Relaxed structures from a DFT study of these cases:
- solid GeBr4; molecular crystal, 4 formula units per primitive cell
- gaseous GeBr4; 4 formula units per primitive cell

They can include metastable forms, forms that only their symmetry keeps from distorting, and reference structures, such as a clean host or a free molecule. Many lattices were held, and may come from another functional.

The crystal (GeBr4), relaxed in rev-vdW-DF2 with the lattice free:
{"group": "P2_1/c", "cell": {"a": 10.084, "b": 6.745, "c": 10.215, "beta": 101.83}, "sites": [["Br", "4e", 0.0725, 0.5857, 0.1976], ["Br", "4e", 0.1909, 0.103, 0.0781], ["Br", "4e", 0.308, 0.589, 0.9561], ["Br", "4e", 0.4366, 0.0711, 0.8127], ["Ge", "4e", 0.2527, 0.0739, 0.6359]]}
